Relaxed structures from a DFT study of Zr vacancy in ZrSi2 (Cmcm)

They can include metastable forms and reference structures, such as a clean host or a free molecule. Learned potentials proposed many of the starting structures, and made any amorphous part.

A periodic cell (Si64Zr31), relaxed in r2SCAN:
95
Lattice="-7.3756 0 7.3328 -7.3756 0 -7.3328 0 -14.8658 -7.3328" pbc="T T T"
Zr -7.376 -13.31 -13.751
Si -9.209 -14.122 -11.911
Si -7.384 -11.153 -11.917
Si -5.405 -13.975 -11.849
Zr -11.064 -13.294 -10.084
Zr -7.372 -13.299 -10.084
Si -9.21 -11.155 -10.084
Si -5.489 -11.234 -10.084
Si -7.369 -8.217 -10.084
Si -12.919 -14.122 -8.257
Si -9.209 -14.122 -8.257
Si -5.405 -13.975 -8.319
Si -1.972 -13.975 -8.319
Si -7.384 -11.154 -8.251
Si -3.688 -11.243 -8.303
Si -11.064 -11.141 -8.251
Zr -9.22 -9.008 -8.253
Zr -5.526 -9.039 -8.258
Si -7.372 -6.681 -8.25
Zr -11.064 -13.292 -6.447
Zr -7.376 -13.31 -6.418
Zr -3.688 -13.292 -6.388
Si -12.909 -11.162 -6.428
Si -9.219 -11.162 -6.428
Si -5.533 -11.162 -6.407
Si -1.843 -11.162 -6.407
Si -11.064 -8.222 -6.414
Si -7.376 -8.22 -6.418
Si -3.688 -8.222 -6.422
Zr -9.219 -5.863 -6.419
Zr -5.533 -5.863 -6.416
Si -7.376 -3.715 -6.418
Si -5.543 -14.122 -4.578
Si -7.368 -11.153 -4.585
Si -3.688 -11.141 -4.585
Zr -12.902 -9.039 -4.578
Zr -9.226 -9.039 -4.578
Zr -5.532 -9.008 -4.583
Zr -1.844 -9.008 -4.583
Si -11.064 -6.682 -4.586
Si -7.38 -6.681 -4.586
Si -3.688 -6.672 -4.59
Si -9.218 -3.707 -4.591
Si -5.536 -3.707 -4.58
Zr -7.383 -1.572 -4.576
Si -9.348 -13.974 -4.516
Si -11.064 -11.244 -4.531
Zr -7.379 -13.299 -2.751
Si -9.263 -11.234 -2.751
Si -5.542 -11.155 -2.751
Si -11.064 -8.22 -2.751
Si -7.383 -8.217 -2.751
Si -3.688 -8.197 -2.751
Zr -12.905 -5.865 -2.751
Zr -9.222 -5.865 -2.751
Zr -5.533 -5.865 -2.751
Zr -1.843 -5.865 -2.751
Si -11.064 -3.717 -2.751
Si -7.376 -3.721 -2.751
Si -3.688 -3.717 -2.751
Si -9.225 -0.789 -2.751
Si -5.5 -0.67 -2.751
Si -7.367 -11.154 -0.918
Zr -9.226 -9.039 -0.925
Zr -5.532 -9.008 -0.92
Si -11.064 -6.682 -0.917
Si -7.38 -6.681 -0.917
Si -3.688 -6.672 -0.912
Si -12.91 -3.707 -0.912
Si -9.218 -3.707 -0.912
Si -5.536 -3.707 -0.923
Si -1.841 -3.707 -0.923
Zr -11.064 -1.569 -0.901
Zr -7.383 -1.572 -0.927
Zr -3.688 -1.563 -0.914
Si -7.376 -8.22 0.915
Zr -9.219 -5.863 0.917
Zr -5.533 -5.863 0.913
Si -11.064 -3.713 0.929
Si -7.376 -3.715 0.915
Si -3.688 -3.713 0.901
Si -5.545 -0.707 0.875
Si -1.832 -0.707 0.875
Si -12.92 -0.707 0.955
Si -9.207 -0.707 0.955
Si -7.372 -6.681 2.747
Si -5.534 -3.707 2.742
Zr -11.064 -1.563 2.744
Zr -3.688 -1.569 2.731
Si -9.216 -3.707 2.753
Zr -7.369 -1.572 2.757
Si -7.376 -3.721 4.582
Si -5.527 -0.789 4.582
Si -9.252 -0.67 4.581
Zr -7.369 -1.572 6.406

A periodic cell (Si64Zr31), relaxed in r2SCAN:
95
Lattice="-7.3756 0 7.3328 -7.3756 0 -7.3328 0 -14.8658 -7.3328" pbc="T T T"
Zr -7.377 -13.311 -13.75
Si -9.216 -14.146 -11.923
Si -5.47 -14.143 -11.908
Si -7.46 -11.148 -11.924
Zr -7.425 -13.352 -10.069
Zr -11.063 -13.289 -10.094
Si -5.773 -11.261 -10.139
Si -9.241 -11.153 -10.091
Si -7.384 -8.204 -10.098
Si -5.449 -14.04 -8.312
Si -1.926 -14.04 -8.312
Zr -9.22 -9.01 -8.27
Zr -5.504 -9.047 -8.292
Si -7.365 -6.681 -8.258
Si -12.788 -14.037 -8.184
Si -9.338 -14.036 -8.184
Si -7.416 -11.174 -8.218
Si -11.063 -11.245 -8.108
Si -3.688 -11.245 -8.054
Zr -7.373 -13.312 -6.418
Zr -3.687 -13.318 -6.396
Si -5.539 -11.154 -6.415
Si -1.837 -11.153 -6.415
Si -12.956 -11.108 -6.445
Si -9.172 -11.11 -6.443
Si -11.063 -8.244 -6.422
Si -7.369 -8.226 -6.437
Si -3.688 -8.189 -6.445
Zr -9.206 -5.865 -6.442
Zr -5.541 -5.858 -6.417
Si -7.379 -3.719 -6.426
Zr -11.067 -12.154 -4.795
Si -9.282 -14.138 -4.574
Si -5.535 -14.146 -4.59
Si -7.29 -11.149 -4.592
Si -3.688 -11.138 -4.572
Zr -12.923 -9.021 -4.576
Zr -9.204 -9.022 -4.576
Zr -5.518 -8.995 -4.602
Zr -1.858 -8.995 -4.602
Si -7.379 -6.685 -4.6
Si -3.688 -6.664 -4.591
Si -11.063 -6.595 -4.649
Si -9.217 -3.705 -4.602
Si -5.54 -3.709 -4.59
Zr -7.377 -1.568 -4.589
Si -11.063 -10.296 -2.911
Si -8.979 -11.263 -2.807
Si -5.51 -11.153 -2.758
Si -7.367 -8.204 -2.765
Si -3.688 -8.205 -2.761
Si -11.063 -7.967 -2.772
Zr -5.533 -5.865 -2.76
Zr -1.842 -5.865 -2.76
Zr -12.911 -5.848 -2.767
Zr -9.215 -5.848 -2.767
Si -11.063 -3.707 -2.752
Si -7.375 -3.72 -2.76
Si -3.688 -3.72 -2.763
Zr -7.324 -13.352 -2.735
Si -9.219 -0.743 -2.722
Si -5.522 -0.73 -2.735
Zr -9.247 -9.047 -0.96
Si -7.335 -11.173 -0.886
Zr -5.531 -9.01 -0.938
Si -7.386 -6.681 -0.926
Si -3.688 -6.684 -0.924
Si -11.063 -6.575 -0.894
Si -12.912 -3.71 -0.919
Si -9.214 -3.71 -0.919
Si -5.537 -3.714 -0.934
Si -1.838 -3.714 -0.934
Zr -11.063 -1.582 -0.926
Zr -7.379 -1.595 -0.924
Zr -3.687 -1.577 -0.914
Si -7.382 -8.226 0.896
Zr -9.21 -5.858 0.916
Zr -5.545 -5.865 0.891
Si -11.063 -3.716 0.919
Si -7.372 -3.718 0.907
Si -3.687 -3.721 0.898
Si -12.895 -0.733 0.897
Si -9.231 -0.73 0.898
Si -5.549 -0.744 0.876
Si -1.826 -0.743 0.876
Si -7.371 -6.685 2.732
Si -9.21 -3.709 2.743
Si -5.534 -3.705 2.731
Zr -11.063 -1.575 2.749
Zr -7.374 -1.568 2.744
Zr -3.687 -1.569 2.734
Si -7.375 -3.72 4.573
Si -9.228 -0.729 4.597
Si -5.531 -0.744 4.611
Zr -7.372 -1.595 6.408

A periodic cell (Si64Zr31), relaxed in r2SCAN:
95
Lattice="-7.3756 0 7.3328 -7.3756 0 -7.3328 0 -14.8658 -7.3328" pbc="T T T"
Zr -7.395 -13.302 -13.734
Si -9.214 -14.151 -11.893
Si -5.412 -14.038 -11.881
Si -7.382 -11.144 -11.916
Zr -11.086 -13.298 -10.085
Zr -7.37 -13.323 -10.085
Si -9.236 -11.152 -10.085
Si -5.709 -11.244 -10.085
Si -7.347 -8.213 -10.085
Si -9.214 -14.151 -8.277
Si -13.047 -14.039 -8.326
Si -5.412 -14.038 -8.29
Si -11.054 -11.138 -8.283
Si -7.382 -11.144 -8.254
Zr -5.479 -9.058 -8.279
Zr -9.21 -8.993 -8.269
Si -1.896 -14.136 -8.228
Si -7.354 -6.682 -8.25
Si -3.64 -11.281 -8.007
Zr -11.084 -13.344 -6.509
Si -12.945 -11.175 -6.463
Si -9.222 -11.146 -6.513
Zr -7.395 -13.302 -6.437
Si -5.569 -11.175 -6.373
Si -11.05 -8.186 -6.424
Si -7.356 -8.233 -6.428
Si -3.675 -8.186 -6.413
Zr -9.195 -5.86 -6.428
Zr -5.535 -5.86 -6.407
Si -7.369 -3.712 -6.425
Zr -3.708 -13.344 -6.328
Si -1.846 -11.146 -6.324
Si -11.015 -11.281 -4.83
Si -9.271 -14.135 -4.61
Si -7.34 -11.102 -4.622
Si -3.679 -11.138 -4.554
Zr -12.855 -9.058 -4.559
Zr -9.233 -9.032 -4.61
Zr -5.513 -9.007 -4.585
Zr -1.834 -8.993 -4.568
Si -7.372 -6.706 -4.586
Si -3.678 -6.655 -4.581
Si -11.049 -6.59 -4.627
Si -9.212 -3.703 -4.593
Si -5.53 -3.714 -4.58
Zr -7.351 -1.574 -4.574
Si -5.671 -14.039 -4.512
Zr -8.952 -12.201 -2.751
Si -5.669 -11.227 -2.752
Si -10.859 -10.324 -2.752
Si -7.376 -8.259 -2.752
Si -3.683 -8.197 -2.752
Si -11.037 -7.983 -2.752
Zr -12.9 -5.856 -2.752
Zr -9.204 -5.853 -2.752
Zr -5.529 -5.875 -2.752
Zr -1.828 -5.866 -2.752
Si -11.054 -3.717 -2.752
Si -7.357 -3.725 -2.752
Si -3.684 -3.725 -2.752
Si -9.218 -0.825 -2.752
Si -5.477 -0.689 -2.752
Si -7.34 -11.101 -0.881
Zr -9.233 -9.032 -0.895
Zr -5.513 -9.007 -0.919
Si -7.372 -6.706 -0.919
Si -3.678 -6.655 -0.923
Si -11.049 -6.59 -0.878
Si -12.905 -3.705 -0.913
Si -9.212 -3.703 -0.911
Si -5.53 -3.714 -0.925
Si -1.838 -3.709 -0.927
Zr -11.075 -1.579 -0.927
Zr -7.351 -1.574 -0.931
Zr -3.69 -1.578 -0.906
Si -7.356 -8.233 0.924
Zr -9.195 -5.86 0.924
Zr -5.535 -5.86 0.903
Si -11.058 -3.717 0.918
Si -7.369 -3.712 0.921
Si -3.682 -3.717 0.91
Si -9.211 -0.788 0.907
Si -1.835 -0.789 0.921
Si -12.913 -0.694 0.906
Si -5.537 -0.694 0.922
Si -7.354 -6.681 2.745
Si -5.529 -3.705 2.741
Zr -11.066 -1.578 2.734
Zr -7.372 -1.581 2.738
Si -9.213 -3.709 2.755
Zr -3.7 -1.579 2.755
Si -7.371 -3.72 4.58
Si -5.572 -0.72 4.58
Si -9.229 -0.642 4.58
Zr -7.372 -1.581 6.422
